Relaxed structures from a DFT study of interstitial H in amorphous InGaZnO4

They can include metastable forms and reference structures, such as a clean host or a free molecule. Learned potentials proposed many of the starting structures, and made any amorphous part.

A periodic cell (Ga24HIn24O96Zn24, charge +1), relaxed in r2SCAN:
169
Lattice="12.9342 0 0 0 12.9342 0 0 0 12.9342" pbc="T T T"
O 8.407 10.776 0.002
O 1.105 1.397 0.052
O 0.451 11.31 0.117
O 12.058 3.238 0.194
In 10.289 11.873 0.229
O 2.006 4.391 0.264
O 11.547 8.657 0.273
In 7.75 8.782 0.257
O 5.255 11.296 0.393
In 10.226 4.092 0.636
O 8.262 5.234 0.815
Zn 3.854 3.771 0.892
O 0.957 6.96 0.914
O 8.817 2.525 1.014
O 10.868 6.092 0.99
Zn 7.111 3.642 1.129
O 2.665 9.56 1.086
Zn 6.957 11.466 1.163
O 10.973 0.372 1.514
Zn 2.203 1.313 1.627
Zn 12.199 1.918 1.597
O 4.609 7.529 1.594
Ga 1.563 10.976 1.576
In 4.627 9.805 1.758
O 2.759 12.385 1.82
O 9.047 8.152 1.889
Ga 10.738 8.952 1.9
In 2.504 7.625 2.015
O 6.692 9.591 1.982
Zn 12.464 6.358 2.073
Ga 8.871 6.324 2.173
O 8.071 12.604 2.221
O 10.345 10.711 2.316
O 5.66 3.951 2.373
H 8.736 11.908 2.398
O 3.106 2.793 2.552
O 10.816 3.046 2.704
O 0.471 0.974 2.804
In 9.453 1.432 2.778
Zn 11.968 12.284 2.949
O 5.306 0.476 3.031
In 5.27 5.937 2.967
O 0.391 10.877 2.985
O 11.801 8.018 3.116
O 3.104 5.921 3.229
O 7.249 6.586 3.232
Zn 4.96 2.413 3.318
O 0.073 4.993 3.304
Ga 3.761 12.429 3.351
Zn 7.439 8.635 3.529
In 1.938 4.176 3.61
O 9.75 5.783 3.719
O 4.223 10.671 3.695
O 2.308 8.711 3.75
Ga 6.864 12.876 3.952
O 7.793 1.514 4.145
O 10.412 12.926 4.174
In 11.349 4.233 4.322
In 0.356 9.228 4.316
Ga 1.017 1.07 4.532
In 9.726 10.879 4.503
O 7.532 11.214 4.478
O 2.821 0.415 4.684
O 9.029 8.826 4.76
Zn 7.907 5.578 4.871
In 10.664 7.474 4.864
O 1.03 2.838 4.98
Zn 2.381 6.729 5.064
Ga 3.337 9.625 5.098
O 5.463 5.927 5.161
O 6.247 8.824 5.169
O 11.537 9.832 5.232
O 5.127 2.749 5.301
O 0.549 7.311 5.311
O 12.867 0.103 5.649
O 2.819 4.768 5.703
O 5.968 12.825 5.737
O 8.13 3.928 5.835
Ga 6.253 10.731 5.807
O 11.052 2.808 5.874
Ga 4.639 4.471 5.946
O 11.076 5.63 5.956
O 3.555 7.962 5.95
O 1.68 10.1 6.031
In 7.152 2.078 6.077
In 10.839 0.659 6.205
Ga 5.302 7.561 6.157
In 4.181 0.909 6.266
O 4.465 10.536 6.35
Zn 7.978 8.499 6.439
O 7.995 6.583 6.53
O 10.048 11.519 6.545
Zn 1.042 11.904 6.628
Ga 9.646 3.54 6.833
In 1.509 3.433 6.904
In 12.68 6.516 7.015
O 8.986 1.726 7.129
O 10.919 8.012 7.055
Ga 11.181 9.932 7.08
O 7.29 10.121 7.303
O 2.798 12.54 7.45
O 3.317 2.439 7.563
O 5.44 4.569 7.631
Zn 9.709 6.544 7.684
Ga 1.295 9.38 7.762
O 5.869 1.612 7.879
O 12.796 10.686 7.9
Zn 8.717 11.276 7.931
O 0.689 1.831 8.003
O 0.608 4.909 7.957
O 5.673 7.652 7.987
Ga 3.762 11.043 7.987
O 9.709 4.66 8.326
O 0.713 7.792 8.317
In 6.968 6.01 8.426
O 11.022 0.511 8.511
Ga 4.853 3.052 8.473
Zn 2.224 0.99 8.734
O 2.712 9.806 8.832
O 10.27 10.226 8.794
O 8.451 7.503 8.882
Zn 6.131 0.091 9.017
Zn 9.183 1.242 9.03
O 5.244 11.329 8.976
In 6.185 9.345 9.148
O 8.04 12.611 9.113
Ga 12.342 1.629 9.281
In 11.659 11.633 9.569
Zn 0.405 4.473 9.8
O 11.777 3.246 9.899
Ga 10.074 4.017 10.063
Zn 0.144 7.551 10.121
In 9.541 8.709 10.127
O 4.557 3.247 10.227
O 0.075 0.132 10.252
O 8.967 2.597 10.315
O 7.063 5.203 10.302
O 3.002 0.731 10.414
O 7.78 9.872 10.35
O 11.237 7.565 10.55
O 1.505 3.129 10.754
O 4.925 9.482 10.913
O 0.773 9.17 11.015
In 2.832 9.192 11.004
Ga 3.169 2.42 11.101
O 0.559 5.914 11.055
In 7.961 11.78 11.069
O 5.982 12.71 11.143
Zn 5.894 4.143 11.347
O 11.135 10.836 11.469
Ga 4.788 11.276 11.508
O 10.012 5.092 11.561
O 2.962 11.223 11.566
In 1.532 12.711 11.721
O 9.301 0.194 11.808
Zn 7.987 6.055 11.768
O 3.158 7.242 11.969
O 9.094 7.713 11.995
Zn 8.523 1.934 12.074
Ga 10.782 6.914 12.229
Ga 12.545 9.845 12.234
Zn 5.457 1.224 12.29
O 6.499 7.407 12.318
O 6.693 2.653 12.381
Ga 1.728 6.06 12.423
Ga 0.789 3.167 12.463
Ga 4.84 6.859 12.711
O 3.836 2.057 12.796
O 4.912 5.039 12.806

A periodic cell (Ga24HIn24O96Zn24, charge +1), relaxed in HSE06:
169
Lattice="12.9342 0 0 0 12.9342 0 0 0 12.9342" pbc="T T T"
O 1.117 1.402 0.043
O 0.477 11.305 0.12
O 12.055 3.232 0.199
O 1.991 4.404 0.249
In 10.257 11.866 0.229
O 11.543 8.679 0.283
In 7.758 8.753 0.282
O 5.26 11.279 0.432
In 10.23 4.102 0.617
O 8.276 5.239 0.819
Zn 3.827 3.773 0.874
O 0.982 6.954 0.926
O 8.833 2.539 1.011
O 10.891 6.083 0.971
Zn 7.116 3.652 1.121
O 2.683 9.559 1.121
Zn 6.978 11.427 1.182
O 10.953 0.354 1.512
Zn 2.177 1.311 1.641
Zn 12.169 1.913 1.603
O 4.605 7.516 1.609
Ga 1.573 10.973 1.583
In 4.635 9.791 1.78
O 2.748 12.391 1.84
O 9.056 8.128 1.889
Ga 10.737 8.95 1.91
In 2.51 7.627 2.029
O 6.693 9.563 1.991
Zn 12.475 6.349 2.071
Ga 8.854 6.311 2.193
O 8.07 12.598 2.228
O 10.322 10.7 2.323
O 5.661 3.96 2.372
H 8.743 11.919 2.419
O 3.087 2.809 2.551
O 10.803 3.038 2.717
O 0.454 0.98 2.813
In 9.448 1.432 2.773
Zn 11.962 12.277 2.944
O 5.303 0.481 3.048
In 5.262 5.928 2.975
O 0.384 10.86 2.976
O 11.794 8.012 3.126
O 3.101 5.919 3.236
O 7.238 6.571 3.241
Zn 4.944 2.425 3.314
O 0.067 4.978 3.315
Ga 3.764 12.429 3.353
Zn 7.439 8.615 3.541
In 1.935 4.183 3.623
O 9.742 5.779 3.729
O 4.212 10.668 3.688
O 2.3 8.707 3.758
Ga 6.861 12.884 3.961
O 7.802 1.51 4.147
O 10.404 12.915 4.177
In 11.336 4.233 4.32
In 0.352 9.225 4.316
Ga 1.017 1.078 4.533
In 9.725 10.878 4.513
O 7.529 11.227 4.491
O 2.823 0.423 4.679
O 9.04 8.826 4.755
Zn 7.904 5.565 4.888
In 10.665 7.473 4.861
O 1.059 2.837 4.991
Zn 2.392 6.734 5.072
Ga 3.332 9.624 5.095
O 5.447 5.933 5.163
O 6.256 8.82 5.178
O 11.546 9.847 5.23
O 5.128 2.76 5.302
O 0.559 7.32 5.314
O 12.868 0.122 5.655
O 2.821 4.769 5.705
O 5.965 12.849 5.742
Ga 6.26 10.725 5.812
O 11.036 2.8 5.855
O 8.123 3.911 5.852
O 11.092 5.646 5.941
Ga 4.637 4.476 5.952
O 3.567 7.97 5.95
O 1.682 10.1 6.033
In 7.151 2.067 6.072
In 10.836 0.651 6.193
In 4.18 0.924 6.246
Ga 5.307 7.565 6.161
O 4.468 10.541 6.327
Zn 7.986 8.494 6.431
O 7.973 6.577 6.542
O 10.05 11.509 6.551
Zn 1.034 11.899 6.618
Ga 9.639 3.505 6.835
In 1.521 3.437 6.906
In 12.689 6.521 7.001
O 10.908 8.014 7.032
O 8.988 1.699 7.114
Ga 11.185 9.928 7.077
O 7.301 10.117 7.295
O 2.801 12.548 7.426
O 3.33 2.439 7.547
O 5.423 4.588 7.639
Zn 9.713 6.503 7.657
Ga 1.292 9.386 7.761
O 5.887 1.63 7.877
O 0.621 4.92 7.935
O 12.796 10.689 7.897
O 0.703 1.854 8.017
O 5.686 7.681 7.991
Ga 3.755 11.05 7.957
Zn 8.727 11.256 7.953
O 9.747 4.623 8.315
O 0.68 7.811 8.308
In 6.951 6.034 8.441
O 11.036 0.511 8.509
Ga 4.86 3.056 8.462
Zn 2.236 0.985 8.718
O 2.712 9.818 8.819
O 10.292 10.216 8.804
O 8.494 7.438 8.893
O 5.252 11.339 8.909
Zn 6.143 0.089 8.998
Zn 9.19 1.229 9.021
In 6.161 9.387 9.135
O 8.045 12.604 9.127
Ga 12.353 1.629 9.282
In 11.663 11.634 9.564
Zn 0.431 4.477 9.784
O 11.8 3.245 9.905
Ga 10.098 4.007 10.061
Zn 0.142 7.57 10.126
In 9.535 8.687 10.107
O 0.075 0.124 10.245
O 4.552 3.22 10.214
O 9.006 2.581 10.315
O 7.03 5.219 10.301
O 7.796 9.879 10.281
O 2.975 0.727 10.414
O 11.241 7.595 10.579
O 1.508 3.136 10.761
O 4.918 9.521 10.894
O 0.599 5.93 11.027
O 0.783 9.178 11.029
In 2.833 9.211 10.991
Ga 3.158 2.411 11.095
In 7.934 11.757 11.067
O 5.966 12.686 11.153
Zn 5.861 4.147 11.338
O 11.16 10.881 11.484
O 10.008 5.091 11.551
O 2.954 11.228 11.586
Ga 4.772 11.278 11.567
Zn 7.987 6.06 11.75
In 1.518 12.713 11.72
O 9.235 0.168 11.845
O 3.165 7.267 11.967
O 9.085 7.719 11.986
Zn 8.524 1.939 12.072
Ga 10.771 6.932 12.238
Ga 12.546 9.858 12.239
Zn 5.469 1.243 12.269
O 6.491 7.42 12.334
O 6.699 2.668 12.373
Ga 1.736 6.076 12.414
Ga 0.784 3.169 12.463
Ga 4.836 6.864 12.719
O 3.845 2.066 12.777
O 4.894 5.05 12.801
O 8.393 10.739 12.92

A periodic cell (Ga24HIn24O96Zn24, charge -1), relaxed in r2SCAN:
169
Lattice="12.9342 0 0 0 12.9342 0 0 0 12.9342" pbc="T T T"
O 1.145 1.362 0.03
O 0.493 11.278 0.109
O 12.083 3.243 0.225
O 11.585 8.583 0.218
O 5.443 10.957 0.232
O 2.008 4.368 0.258
In 7.695 8.864 0.303
In 10.184 11.856 0.3
In 10.209 4.066 0.614
H 6.458 0.497 0.844
O 8.242 5.245 0.789
Zn 3.867 3.748 0.869
O 0.966 6.924 0.909
O 8.805 2.514 0.952
Zn 7.097 3.634 1.044
O 10.861 6.062 0.967
O 2.709 9.541 1.103
Zn 6.979 11.787 1.111
O 11.014 0.364 1.476
Zn 2.235 1.293 1.608
Zn 12.173 1.938 1.649
O 4.61 7.501 1.602
Ga 1.618 10.964 1.56
Ga 10.779 8.88 1.846
In 4.696 9.777 1.757
O 2.827 12.371 1.789
O 9.073 8.137 1.86
Zn 12.466 6.301 2.042
In 2.509 7.613 2.001
O 6.722 9.571 2.073
Ga 8.847 6.323 2.155
O 10.528 10.652 2.238
O 5.668 3.922 2.339
O 8.154 12.519 2.412
O 3.121 2.776 2.545
In 9.388 1.313 2.702
O 10.747 2.999 2.702
O 0.5 0.977 2.779
In 5.264 5.902 2.944
Zn 11.99 12.237 2.886
O 0.489 10.902 3.005
O 11.828 7.963 3.087
O 5.266 0.453 3.19
O 3.091 5.889 3.209
O 7.24 6.557 3.233
Zn 4.996 2.389 3.312
O 0.049 4.936 3.284
Ga 3.736 12.391 3.384
In 1.93 4.146 3.588
Zn 7.394 8.611 3.572
O 9.73 5.771 3.7
O 4.166 10.624 3.687
O 2.276 8.638 3.763
Ga 6.952 12.842 3.865
O 10.48 12.92 4.143
O 7.78 1.531 4.188
In 11.295 4.214 4.295
In 0.331 9.225 4.294
In 9.629 10.939 4.311
Ga 0.99 1.048 4.522
O 7.489 11.207 4.595
O 2.769 0.365 4.702
O 9.014 8.839 4.717
In 10.65 7.491 4.834
Zn 7.904 5.553 4.871
O 1.029 2.816 4.968
Zn 2.342 6.723 5.037
O 5.434 5.917 5.137
Ga 3.307 9.594 5.093
O 6.213 8.815 5.201
O 11.489 9.836 5.152
O 5.094 2.749 5.301
O 0.513 7.306 5.318
O 12.854 0.117 5.674
O 2.787 4.766 5.689
O 5.959 12.832 5.846
O 11.037 2.813 5.873
O 8.076 3.928 5.894
Ga 4.611 4.465 5.927
O 11.054 5.637 5.924
Ga 6.208 10.782 5.874
O 3.518 7.937 5.96
O 1.642 10.083 6.009
In 7.123 2.025 6.099
Ga 5.269 7.543 6.149
In 10.807 0.642 6.167
In 4.16 0.895 6.247
O 4.412 10.525 6.345
Zn 7.96 8.524 6.391
O 7.989 6.6 6.509
O 9.987 11.507 6.471
Zn 1.027 11.893 6.617
Ga 9.622 3.529 6.834
In 1.486 3.43 6.885
In 12.639 6.502 7.011
O 10.886 8.032 7.013
Ga 11.115 9.966 6.998
O 8.99 1.71 7.12
O 7.268 10.103 7.323
O 2.76 12.536 7.446
O 3.297 2.429 7.534
O 5.393 4.6 7.615
Zn 9.687 6.572 7.678
Ga 1.228 9.372 7.737
O 5.88 1.666 7.933
O 12.741 10.681 7.857
Zn 8.689 11.3 7.895
O 0.666 1.846 8.005
O 0.588 4.901 7.952
O 5.636 7.631 7.973
Ga 3.721 11.04 7.987
O 9.735 4.677 8.311
O 0.67 7.78 8.313
In 6.952 6.019 8.395
O 11.009 0.486 8.502
Ga 4.818 3.078 8.458
Zn 2.204 1.002 8.717
O 2.633 9.823 8.809
O 10.232 10.231 8.762
O 8.424 7.523 8.873
O 5.226 11.327 8.926
Zn 9.169 1.217 9.019
Zn 6.074 0.122 9.06
In 6.183 9.334 9.113
O 8.005 12.611 9.093
Ga 12.321 1.603 9.277
In 11.62 11.608 9.57
Zn 0.435 4.432 9.797
O 11.783 3.228 9.909
Ga 10.084 4.022 10.046
Zn 0.1 7.54 10.123
In 9.504 8.733 10.133
O 0.067 0.099 10.232
O 4.445 3.367 10.18
O 8.977 2.603 10.266
O 7.026 5.273 10.29
O 3 0.709 10.376
O 7.746 9.887 10.35
O 11.181 7.525 10.501
O 1.522 3.088 10.758
O 4.863 9.432 10.784
O 0.576 5.902 11.027
O 0.738 9.17 10.988
In 2.797 9.18 10.964
Ga 3.214 2.374 11.105
In 7.895 11.806 11.069
O 5.923 12.717 11.089
Zn 5.837 4.179 11.284
Ga 4.806 11.229 11.446
O 10.008 5.086 11.548
O 11.111 10.832 11.486
O 2.974 11.198 11.566
In 1.543 12.686 11.69
O 9.284 0.192 11.79
Zn 7.933 6.106 11.778
Zn 8.473 1.928 12.014
O 3.137 7.243 11.966
O 9.063 7.75 12.011
Ga 10.739 6.904 12.205
Ga 12.527 9.855 12.227
O 6.696 2.756 12.251
O 6.477 7.458 12.341
Ga 1.731 6.032 12.411
Ga 0.801 3.126 12.46
Zn 5.612 1.165 12.616
Ga 4.825 6.876 12.705
O 3.892 2.046 12.78
O 4.893 5.061 12.798
O 8.363 10.815 12.93

A periodic cell (Ga24HIn24O96Zn24, charge -1), relaxed in HSE06:
169
Lattice="12.9342 0 0 0 12.9342 0 0 0 12.9342" pbc="T T T"
O 1.154 1.371 0.026
O 0.515 11.272 0.113
O 12.08 3.238 0.231
O 1.996 4.385 0.245
O 11.584 8.601 0.231
In 7.707 8.847 0.336
O 5.399 10.999 0.295
In 10.148 11.845 0.309
In 10.212 4.077 0.589
H 6.467 0.56 0.83
O 8.252 5.254 0.789
O 8.821 2.534 0.946
Zn 3.846 3.755 0.856
O 0.988 6.919 0.922
Zn 7.1 3.646 1.031
O 10.88 6.053 0.952
O 2.725 9.538 1.137
Zn 6.967 11.849 1.068
O 10.991 0.344 1.477
Zn 2.197 1.292 1.633
O 4.597 7.479 1.615
Ga 1.624 10.957 1.569
Zn 12.138 1.93 1.655
In 4.703 9.762 1.782
O 2.804 12.379 1.813
O 9.085 8.113 1.862
Ga 10.781 8.877 1.859
Zn 12.475 6.29 2.042
In 2.512 7.613 2.017
O 6.707 9.51 2.077
Ga 8.835 6.31 2.172
O 10.497 10.641 2.248
O 5.658 3.931 2.33
O 8.135 12.544 2.393
O 3.098 2.789 2.547
In 9.381 1.313 2.698
O 10.732 2.986 2.718
O 0.476 0.981 2.795
Zn 11.975 12.223 2.883
In 5.256 5.894 2.953
O 0.471 10.876 2.993
O 11.823 7.956 3.098
O 5.266 0.456 3.195
O 3.084 5.885 3.222
O 7.232 6.53 3.243
Zn 4.977 2.399 3.308
O 0.041 4.917 3.293
Ga 3.741 12.392 3.382
In 1.925 4.151 3.605
Zn 7.393 8.583 3.585
O 9.727 5.766 3.709
O 4.157 10.624 3.681
O 2.271 8.639 3.768
Ga 6.956 12.848 3.856
O 10.463 12.899 4.15
O 7.788 1.525 4.194
In 11.281 4.211 4.293
In 0.331 9.216 4.296
In 9.633 10.926 4.336
Ga 0.99 1.054 4.527
O 7.495 11.223 4.597
O 2.772 0.372 4.693
O 9.023 8.832 4.718
In 10.653 7.491 4.835
Zn 7.907 5.534 4.886
O 1.06 2.812 4.984
Zn 2.36 6.723 5.049
O 5.416 5.926 5.138
Ga 3.304 9.594 5.088
O 6.223 8.814 5.21
O 11.501 9.834 5.157
O 5.098 2.756 5.3
O 0.53 7.307 5.32
O 12.852 0.131 5.68
O 2.793 4.762 5.698
O 5.95 12.843 5.848
O 11.026 2.803 5.854
O 8.078 3.904 5.903
Ga 4.614 4.468 5.932
O 11.069 5.649 5.912
Ga 6.217 10.785 5.874
O 3.53 7.946 5.96
O 1.644 10.079 6.013
In 7.125 2.011 6.095
In 10.805 0.631 6.156
In 4.158 0.901 6.223
Ga 5.275 7.55 6.155
O 4.417 10.526 6.321
Zn 7.964 8.515 6.391
O 7.965 6.588 6.519
O 10.002 11.492 6.483
Zn 1.013 11.885 6.612
Ga 9.62 3.492 6.834
In 1.506 3.427 6.893
In 12.654 6.502 6.995
O 10.881 8.026 6.999
Ga 11.127 9.954 7.004
O 8.999 1.679 7.105
O 7.278 10.102 7.313
O 2.758 12.537 7.424
O 3.319 2.418 7.52
O 5.387 4.614 7.619
Zn 9.693 6.524 7.644
Ga 1.23 9.372 7.738
O 5.915 1.682 7.936
O 0.603 4.904 7.931
O 12.746 10.678 7.861
Zn 8.705 11.274 7.914
O 0.688 1.862 8.024
O 5.651 7.664 7.979
Ga 3.714 11.041 7.952
O 9.769 4.636 8.299
O 0.644 7.791 8.304
Ga 4.834 3.076 8.444
In 6.936 6.047 8.412
O 11.027 0.483 8.507
Zn 2.224 0.99 8.706
O 2.643 9.825 8.797
O 10.258 10.218 8.778
O 8.471 7.462 8.871
O 5.233 11.337 8.851
Zn 6.091 0.113 9.041
Zn 9.181 1.206 9.011
In 6.156 9.383 9.101
O 8.019 12.603 9.099
Ga 12.337 1.601 9.28
In 11.625 11.608 9.575
Zn 0.454 4.438 9.785
O 11.803 3.225 9.91
Ga 10.106 4.01 10.043
Zn 0.099 7.556 10.127
In 9.497 8.705 10.113
O 0.071 0.089 10.23
O 4.438 3.349 10.159
O 9.015 2.586 10.269
O 6.997 5.296 10.291
O 7.764 9.889 10.284
O 2.977 0.712 10.386
O 11.186 7.554 10.534
O 1.519 3.097 10.768
O 4.86 9.483 10.782
O 0.613 5.918 11.002
O 0.747 9.179 11
In 2.799 9.201 10.956
Ga 3.201 2.378 11.096
In 7.888 11.782 11.055
O 5.92 12.683 11.083
Zn 5.807 4.185 11.273
O 10.014 5.085 11.537
O 11.129 10.872 11.506
Ga 4.787 11.241 11.509
O 2.96 11.207 11.576
In 1.53 12.692 11.697
O 9.232 0.168 11.821
Zn 7.918 6.123 11.774
Zn 8.474 1.932 12.014
O 3.144 7.271 11.961
O 9.054 7.759 12.007
O 6.703 2.776 12.236
Ga 10.727 6.918 12.216
Ga 12.527 9.866 12.233
Ga 1.74 6.052 12.402
O 6.467 7.481 12.358
Ga 0.798 3.132 12.466
Zn 5.61 1.189 12.574
Ga 4.821 6.884 12.712
O 3.897 2.067 12.758
O 4.875 5.074 12.785
O 8.329 10.797 12.919

A periodic cell (Ga24HIn24O96Zn24, charge +1), relaxed in r2SCAN:
169
Lattice="12.9342 0 0 0 12.9342 0 0 0 12.9342" pbc="T T T"
O 1.108 1.364 0.045
O 8.608 10.854 0.069
O 0.454 11.304 0.092
O 12.035 3.196 0.218
O 1.988 4.372 0.242
O 11.563 8.629 0.194
In 7.769 8.86 0.161
O 5.397 11.22 0.296
In 10.209 4.088 0.652
O 8.238 5.21 0.812
O 8.82 2.506 0.932
Zn 3.835 3.773 0.9
O 10.932 6.071 0.915
O 0.976 6.955 0.918
Zn 7.093 3.603 1.121
O 2.684 9.585 1.08
Zn 7.061 11.527 1.202
O 11.011 0.293 1.507
Zn 2.206 1.313 1.62
O 4.607 7.547 1.604
Ga 1.549 10.97 1.576
Zn 12.161 1.935 1.669
In 4.67 9.838 1.71
O 9.02 8.095 1.817
Ga 10.752 8.729 1.815
O 2.741 12.378 1.835
O 6.742 9.603 1.949
H 9.45 10.713 1.922
Zn 12.499 6.273 2.039
In 2.51 7.657 2.01
Ga 8.731 6.308 2.192
O 7.938 12.731 2.26
O 5.655 3.948 2.382
O 10.284 10.497 2.38
O 3.082 2.802 2.559
In 9.358 1.309 2.699
O 10.73 2.969 2.71
O 0.465 0.986 2.829
O 0.319 10.841 2.94
In 5.223 5.927 2.974
Zn 12.019 12.337 3.027
O 5.236 0.509 3.098
O 11.8 7.937 3.102
O 3.069 5.926 3.232
Zn 4.94 2.427 3.344
O 0.028 4.897 3.268
O 7.181 6.605 3.266
Ga 3.735 12.42 3.377
Zn 7.37 8.665 3.536
In 1.918 4.171 3.632
O 9.674 5.755 3.691
O 2.268 8.731 3.737
O 4.222 10.659 3.674
Ga 6.894 12.893 3.852
O 7.809 1.526 4.217
O 10.428 12.882 4.154
In 11.273 4.202 4.293
In 0.316 9.207 4.309
In 9.638 10.897 4.523
O 7.495 11.216 4.509
Ga 1.012 1.078 4.563
O 2.778 0.369 4.725
O 8.976 8.812 4.745
In 10.603 7.455 4.843
Zn 7.848 5.567 4.909
O 1.033 2.835 5.012
Zn 2.353 6.727 5.071
Ga 3.319 9.634 5.077
O 5.43 5.926 5.177
O 6.208 8.838 5.187
O 11.474 9.783 5.204
O 5.09 2.752 5.327
O 0.528 7.302 5.313
O 12.844 0.088 5.644
O 2.789 4.78 5.721
Ga 6.218 10.787 5.83
O 5.955 12.83 5.769
O 11.023 2.816 5.884
O 8.066 3.938 5.907
O 11.056 5.625 5.89
O 3.517 7.976 5.939
Ga 4.61 4.467 5.965
O 1.653 10.102 6.001
In 7.131 2.042 6.107
In 10.811 0.672 6.186
Ga 5.259 7.57 6.16
In 4.168 0.897 6.274
Zn 7.92 8.513 6.42
O 4.43 10.551 6.351
O 10.041 11.519 6.542
O 7.963 6.595 6.558
Zn 1.055 11.906 6.615
Ga 9.613 3.547 6.846
In 1.494 3.442 6.933
In 12.623 6.491 6.999
O 8.985 1.722 7.15
O 10.866 7.988 7.059
Ga 11.148 9.902 7.056
O 7.258 10.129 7.329
O 2.788 12.522 7.481
O 3.299 2.431 7.573
O 5.391 4.575 7.656
Zn 9.629 6.605 7.747
Ga 1.288 9.351 7.717
O 5.855 1.617 7.917
O 12.774 10.652 7.858
Zn 8.703 11.289 7.907
O 0.676 1.821 8.007
O 0.552 4.9 7.974
O 5.606 7.645 7.989
Ga 3.763 11.023 8.012
O 9.723 4.714 8.315
O 0.685 7.774 8.28
In 6.899 6.011 8.424
O 11.021 0.502 8.5
Ga 4.827 3.047 8.494
Zn 2.219 0.99 8.739
O 2.684 9.784 8.812
O 10.235 10.217 8.776
O 8.308 7.624 8.896
Zn 6.112 0.077 9.021
Zn 9.179 1.203 9.047
O 5.229 11.299 9.041
O 8.017 12.574 9.12
In 6.256 9.283 9.176
Ga 12.334 1.62 9.287
In 11.685 11.62 9.485
Zn 0.361 4.466 9.821
O 11.739 3.224 9.909
Ga 10.045 4.019 10.033
Zn 0.131 7.535 10.087
In 9.539 8.726 10.134
O 8.878 2.643 10.228
O 4.499 3.296 10.237
O 0.067 0.12 10.258
O 7.03 5.231 10.309
O 3.014 0.742 10.415
O 11.201 7.491 10.443
O 7.746 9.846 10.55
O 1.46 3.104 10.755
O 4.926 9.415 10.884
O 0.783 9.135 10.99
In 2.84 9.165 10.968
Ga 3.141 2.432 11.116
O 0.518 5.914 11.072
In 7.952 11.804 11.107
O 5.99 12.732 11.131
Zn 5.856 4.164 11.349
O 11.192 10.819 11.382
Ga 4.827 11.236 11.43
O 9.983 5.064 11.547
O 2.995 11.202 11.537
O 9.348 0.284 11.613
In 1.564 12.695 11.701
Zn 7.957 6.064 11.786
Zn 8.482 1.999 11.995
O 3.154 7.228 11.965
O 9.113 7.696 11.971
Ga 10.787 6.827 12.136
Ga 12.577 9.831 12.208
Zn 5.431 1.209 12.301
O 6.65 2.66 12.361
Ga 1.722 6.051 12.418
O 6.507 7.414 12.353
Ga 0.762 3.134 12.475
Ga 4.838 6.873 12.723
O 3.817 2.055 12.808
O 4.899 5.053 12.832
In 10.457 12.067 12.907
